Relaxed surfaces of Sc2O3 (R-3c)

Miller indices refer to the conventional cell with roughly a = 5.4 Å, c = 14.1 Å. A slab's termination, or an adsorbate's site, needn't be the most stable one. Unless it was free, the lattice is the bulk crystal's, which may come from another functional.

A (1 0 -1 10) slab (48 O and 32 Sc atoms), relaxed in r2SCAN:
80
Lattice="5.3327 0 0 0 16.1075 0 0 0 27.1326" pbc="T T F"
O 1.555 2.927 7.639
Sc 5.311 6.027 7.769
O 4.461 4.322 7.867
O 1.798 5.989 8.361
Sc 2.623 4.119 8.663
Sc 0.072 2.641 8.797
O 4.383 7.367 8.785
O 1.847 8.821 9.216
O 0.645 0.644 9.329
O 3.476 2.504 9.814
O 4.553 10.528 9.766
Sc 2.641 7.058 9.932
Sc 0.015 8.704 9.971
Sc 2.453 0.861 10.221
O 1.028 3.804 10.215
Sc 2.666 10.302 10.217
O 1.702 12.038 10.19
Sc 0.031 15.198 10.48
O 3.455 5.207 10.6
O 4.489 13.438 10.55
O 0.801 6.98 11.089
O 1.906 15.101 11.108
Sc 0.03 11.651 11.285
Sc 5.324 5.132 11.415
O 3.682 8.484 11.43
Sc 2.7 13.239 11.384
O 4.185 0.273 11.556
Sc 2.683 3.533 11.593
O 1.014 9.722 11.781
O 1.831 1.601 11.971
O 3.413 11.359 12.292
O 4.523 3.384 12.522
Sc 5.28 1.509 12.834
O 1.6 4.691 12.892
Sc 0.036 7.933 12.854
O 1.015 12.803 12.874
Sc 2.728 9.5 12.988
Sc 2.649 15.91 13.049
O 4.571 6.061 13.298
O 3.484 14.05 13.302
O 1.849 7.79 13.83
O 0.761 15.779 13.834
Sc 2.684 5.93 14.084
Sc 2.605 12.34 14.144
O 3.733 1.042 14.24
Sc 0.053 4.224 14.299
O 4.317 9.038 14.259
Sc 5.297 13.908 14.278
O 0.809 2.349 14.61
O 1.92 10.481 14.841
O 3.501 4.132 15.162
O 4.318 12.119 15.351
Sc 2.649 2.199 15.54
O 1.148 5.459 15.576
Sc 0.008 0.601 15.717
Sc 2.633 8.601 15.749
O 1.65 13.356 15.703
Sc 5.302 10.189 15.848
O 3.427 6.739 16.025
O 4.531 14.861 16.044
O 1.878 0.526 16.533
O 0.844 8.402 16.582
Sc 5.302 6.643 16.652
O 4.305 1.929 16.918
Sc 2.88 4.871 16.912
O 3.631 9.802 16.943
Sc 2.667 11.538 16.916
Sc 5.318 13.137 17.161
Sc 2.691 14.783 17.201
O 1.857 3.229 17.318
O 0.78 11.312 17.367
O 4.688 5.088 17.803
O 3.485 13.02 17.916
Sc 5.26 3.091 18.335
O 0.949 14.473 18.347
Sc 2.71 1.614 18.47
O 3.535 15.852 18.771
O 0.872 1.411 19.266
Sc 0.022 15.813 19.364
O 3.777 2.806 19.493

A (12-32) slab (42 O and 28 Sc atoms), relaxed in r2SCAN:
70
Lattice="7.771 0 0 3.2071 8.8623 0 0 0 27.1" pbc="T T F"
O 7.918 7.52 7.521
O 6.88 0.227 8.052
Sc 9.849 6.97 8.132
O 1.899 1.952 8.291
Sc 6.234 6.904 8.333
O 4.168 7.024 8.603
Sc 5.019 0.285 8.835
O 9.47 5.168 8.76
Sc 0.951 0.393 8.857
O 4.363 3.962 9.241
Sc 2.412 3.349 9.502
O 6.275 8.535 9.464
O 6.537 5.541 9.67
Sc 6.191 3.447 9.96
O 9.056 7.583 10.004
O 5.585 1.544 10.338
Sc 4.341 5.641 10.428
Sc 8.47 5.606 10.53
O 8.181 3.478 10.577
O 0.621 0.469 10.854
O 2.808 2.089 11.301
O 2.614 5.119 11.279
Sc 5.851 8.781 11.491
Sc 9.725 8.832 11.552
O 5.386 4.064 11.705
O 5.134 6.901 11.951
Sc 0.869 2.247 12.159
Sc 4.6 2.195 12.25
O 4.505 0.036 12.38
O 7.956 5.871 12.56
O 6.721 1.667 12.845
O 10.113 7.502 13.053
Sc 2.187 5.318 13.244
Sc 6.069 5.348 13.162
O 1.729 0.604 13.365
O 1.478 3.445 13.735
Sc 4.227 7.593 13.856
Sc 8.117 7.564 13.938
O 4.073 5.409 14.047
O 4.258 2.382 14.255
O 6.229 7.041 14.54
O 6.473 4.013 14.72
Sc 6.378 1.854 14.85
Sc 2.338 1.802 14.941
O 9.051 6.011 15.149
O 8.799 8.847 15.395
Sc 4.461 4.079 15.548
Sc 8.334 4.131 15.609
O 8.17 1.96 15.799
O 3.801 7.792 15.821
O 2.586 3.58 16.246
O 2.797 0.571 16.523
Sc 5.716 7.306 16.57
Sc 9.844 7.271 16.672
O 5.393 2.505 16.762
Sc 4.787 0.602 17.14
O 5.129 5.329 17.096
O 7.649 7.371 17.43
Sc 0.796 0.7 17.598
O 7.91 4.377 17.636
O 6.616 0.087 17.859
Sc 2.256 3.656 18.243
Sc 5.96 3.764 18.265
O 4.715 7.743 18.34
O 2.246 5.888 18.497
O 1.308 2.097 18.809
Sc 7.951 6.007 18.767
O 4.098 3.822 19.048
Sc 4.336 5.941 18.968
O 6.267 5.391 19.579

A (12-35) slab (42 O and 28 Sc atoms), relaxed in r2SCAN:
70
Lattice="5.6526 0 0 2.5154 13.8829 0 0 0 24.863" pbc="T T F"
O 6.49 13.291 7.496
Sc 4.591 12.536 7.668
O 1.129 0.417 7.808
Sc 6.882 7.214 7.935
O 5.693 10.708 7.912
O 3.096 11.187 7.934
O 5.034 7.612 8.169
Sc 4.885 0.906 8.328
Sc 4.199 9.564 8.473
O 2.313 8.557 8.648
Sc 7.106 11.79 8.859
O 3.922 4.643 9.026
O 1.173 5.643 9.092
Sc 2.085 3.771 9.189
O 3.283 2.019 9.269
O 0.465 2.514 9.412
O 4.988 12.721 9.693
Sc 1.724 0.729 9.798
Sc 4.742 6.26 9.786
O 7.813 13.691 9.952
Sc 4.587 3.244 10.505
O 4.067 9.718 10.488
Sc 2.047 8.902 10.657
O 6.89 10.744 10.721
O 3.287 7.078 10.961
O 6.131 7.586 10.999
O 2.443 3.954 11.156
Sc 4.92 11.453 11.261
O 5.372 4.965 11.428
Sc 1.701 5.895 11.412
Sc 5.153 0.043 11.947
O 1.475 0.973 11.866
O 4.322 1.967 12.13
Sc 4.587 8.426 12.135
O 3.302 12.216 12.344
O 6.109 12.708 12.519
Sc 2.309 2.615 12.728
O 2.574 9.074 12.733
Sc 7.396 10.998 12.916
O 5.421 10.067 12.997
O 1.524 6.076 13.435
Sc 5.195 5.146 13.451
Sc 4.491 13.47 13.602
O 4.453 7.087 13.707
O 0.765 3.455 13.864
O 3.609 3.963 13.902
O 5.659 0.297 14.142
Sc 4.849 2.139 14.206
O 2.829 1.322 14.375
Sc 2.309 7.796 14.358
O 7.251 11.232 14.911
Sc 2.154 4.781 15.076
Sc 5.172 10.312 15.065
O 4.424 12.203 15.17
O 6.431 8.527 15.451
O 3.613 9.021 15.594
Sc 4.811 7.269 15.674
O 5.723 5.398 15.771
O 2.974 6.398 15.837
Sc 7.958 13.134 16.003
O 4.583 2.483 16.215
Sc 2.697 1.477 16.39
Sc 2.011 10.135 16.535
O 1.862 3.428 16.694
Sc 5.667 3.827 16.928
O 6.316 13.737 16.929
O 1.203 0.333 16.951
O 5.767 10.624 17.055
Sc 4.82 12.387 17.195
O 2.921 11.633 17.367
